Relaxed surfaces of LaNiGa (P21/c)

Miller indices refer to the conventional cell with roughly a = 6.0 Å, b = 6.4 Å, c = 8.0 Å, beta = 125.1°. A slab's termination, or an adsorbate's site, needn't be the most stable one. Unless it was free, the lattice is the bulk crystal's, which may come from another functional.

A (100) slab (8 Ga, 8 La and 8 Ni atoms), relaxed in RPBE:
24
Lattice="6.4456 0 0 0 7.8838 0 0 0 23.7386" pbc="T T F"
La 1.016 2.523 7.943
La 2.207 6.465 7.943
Ga 4.213 3.622 8.18
Ga 5.455 7.564 8.18
Ni 3.742 1.272 8.56
Ni 5.926 5.214 8.56
Ni 2.587 3.158 9.983
Ni 0.636 7.1 9.983
Ga 2.377 0.773 10.531
Ga 0.846 4.715 10.531
La 5.465 1.874 10.808
La 4.203 5.816 10.808
La 2.242 3.055 12.931
La 0.981 6.996 12.931
Ga 4.069 0.214 13.207
Ga 5.6 4.156 13.207
Ni 5.809 1.771 13.755
Ni 3.859 5.713 13.755
Ni 0.52 3.657 15.179
Ni 2.703 7.599 15.179
Ga 0.991 1.307 15.559
Ga 2.232 5.249 15.559
La 4.238 2.406 15.795
La 5.43 6.348 15.795

A (100) slab with C added as an adsorbate (1 C, 8 Ga, 8 La and 8 Ni atoms), relaxed in RPBE with the first 12 atoms held:
25
Lattice="6.4456 0 0 0 7.8838 0 0 0 23.7386" pbc="T T F"
La 1.016 2.523 6.693
La 2.207 6.465 6.693
Ga 4.213 3.622 6.93
Ga 5.455 7.564 6.93
Ni 3.742 1.272 7.31
Ni 5.926 5.214 7.31
Ni 2.587 3.158 8.733
Ni 0.636 7.1 8.733
Ga 2.377 0.773 9.281
Ga 0.846 4.715 9.281
La 5.465 1.874 9.558
La 4.203 5.816 9.558
La 2.195 3.053 11.7
La 0.926 6.994 11.706
Ga 4.116 0.169 11.895
Ga 5.548 4.172 12.043
Ni 5.795 1.769 12.412
Ni 3.784 5.695 12.532
Ni 0.475 3.455 13.992
Ni 2.872 7.665 13.962
Ga 2.076 5.206 14.283
Ga 0.805 1.153 14.424
La 4.175 2.3 14.537
C 1.178 7.07 14.523
La 5.437 6.152 14.822

A (100) slab with C added as an adsorbate (1 C, 8 Ga, 8 La and 8 Ni atoms), relaxed in RPBE with the first 12 atoms held:
25
Lattice="6.4456 0 0 0 7.8838 0 0 0 23.7386" pbc="T T F"
La 1.016 2.523 6.693
La 2.207 6.465 6.693
Ga 4.213 3.622 6.93
Ga 5.455 7.564 6.93
Ni 3.742 1.272 7.31
Ni 5.926 5.214 7.31
Ni 2.587 3.158 8.733
Ni 0.636 7.1 8.733
Ga 2.377 0.773 9.281
Ga 0.846 4.715 9.281
La 5.465 1.874 9.558
La 4.203 5.816 9.558
La 2.33 3.091 11.618
La 1.048 6.944 11.739
Ga 5.587 4.121 11.889
Ga 4.124 0.17 12.056
Ni 5.884 1.705 12.592
Ni 3.877 5.634 12.692
Ni 0.53 3.581 13.841
Ni 2.826 7.443 14.119
Ga 1.355 1.404 14.214
La 4.316 3.265 14.686
Ga 1.773 5.3 14.71
C 3.714 5.661 14.652
La 5.583 7.084 14.916

A (100) slab with C added as an adsorbate (1 C, 8 Ga, 8 La and 8 Ni atoms), relaxed in RPBE with the first 12 atoms held:
25
Lattice="6.4456 0 0 0 7.8838 0 0 0 23.7386" pbc="T T F"
La 1.016 2.523 6.693
La 2.207 6.465 6.693
Ga 4.213 3.622 6.93
Ga 5.455 7.564 6.93
Ni 3.742 1.272 7.31
Ni 5.926 5.214 7.31
Ni 2.587 3.158 8.733
Ni 0.636 7.1 8.733
Ga 2.377 0.773 9.281
Ga 0.846 4.715 9.281
La 5.465 1.874 9.558
La 4.203 5.816 9.558
La 0.901 6.982 11.707
La 2.241 3.057 11.803
Ga 3.976 0.187 11.954
Ga 5.509 4.068 12.007
Ni 3.727 5.724 12.444
Ni 5.76 1.684 12.504
C 3.824 4.177 13.658
Ni 2.581 7.497 13.91
Ni 0.414 3.528 13.983
Ga 0.851 1.169 14.336
Ga 2.121 5.146 14.484
La 5.323 5.939 14.677
La 4.08 2.151 14.8

A (100) slab with CH3 added as an adsorbate (1 C, 8 Ga, 3 H, 8 La and 8 Ni atoms), relaxed in RPBE with the first 12 atoms held:
28
Lattice="6.4456 0 0 0 7.8838 0 0 0 23.7386" pbc="T T F"
La 1.016 2.523 6.693
La 2.207 6.465 6.693
Ga 4.213 3.622 6.93
Ga 5.455 7.564 6.93
Ni 3.742 1.272 7.31
Ni 5.926 5.214 7.31
Ni 2.587 3.158 8.733
Ni 0.636 7.1 8.733
Ga 2.377 0.773 9.281
Ga 0.846 4.715 9.281
La 5.465 1.874 9.558
La 4.203 5.816 9.558
La 2.292 3.034 11.668
La 0.933 7.01 11.689
Ga 5.624 4.148 11.92
Ga 4.083 0.202 11.979
Ni 5.819 1.768 12.486
Ni 3.907 5.708 12.508
Ni 0.581 3.577 13.837
Ni 2.687 7.539 13.885
Ga 2.211 5.219 14.175
Ga 1.011 1.245 14.27
La 4.269 2.466 14.664
La 5.461 6.045 14.696
C 4.542 4.335 16.624
H 3.554 3.917 16.912
H 5.322 3.667 17.052
H 4.601 5.257 17.242

A (100) slab with CH3 added as an adsorbate (1 C, 8 Ga, 3 H, 8 La and 8 Ni atoms), relaxed in RPBE with the first 12 atoms held:
28
Lattice="6.4456 0 0 0 7.8838 0 0 0 23.7386" pbc="T T F"
La 1.016 2.523 6.693
La 2.207 6.465 6.693
Ga 4.213 3.622 6.93
Ga 5.455 7.564 6.93
Ni 3.742 1.272 7.31
Ni 5.926 5.214 7.31
Ni 2.587 3.158 8.733
Ni 0.636 7.1 8.733
Ga 2.377 0.773 9.281
Ga 0.846 4.715 9.281
La 5.465 1.874 9.558
La 4.203 5.816 9.558
La 0.948 7.002 11.64
La 2.209 3.028 11.685
Ga 4.047 0.212 11.963
Ga 5.646 4.145 12.015
Ni 3.868 5.683 12.44
Ni 5.792 1.76 12.507
Ni 2.629 7.529 13.864
Ga 2.17 5.181 14.138
Ga 1.001 1.307 14.229
Ni 0.327 3.675 14.231
La 5.405 6.34 14.543
La 4.189 2.468 14.55
C 5.87 4.065 16.133
H 4.805 4.418 16.297
H 0.042 4.801 16.683
H 5.947 3.159 16.763
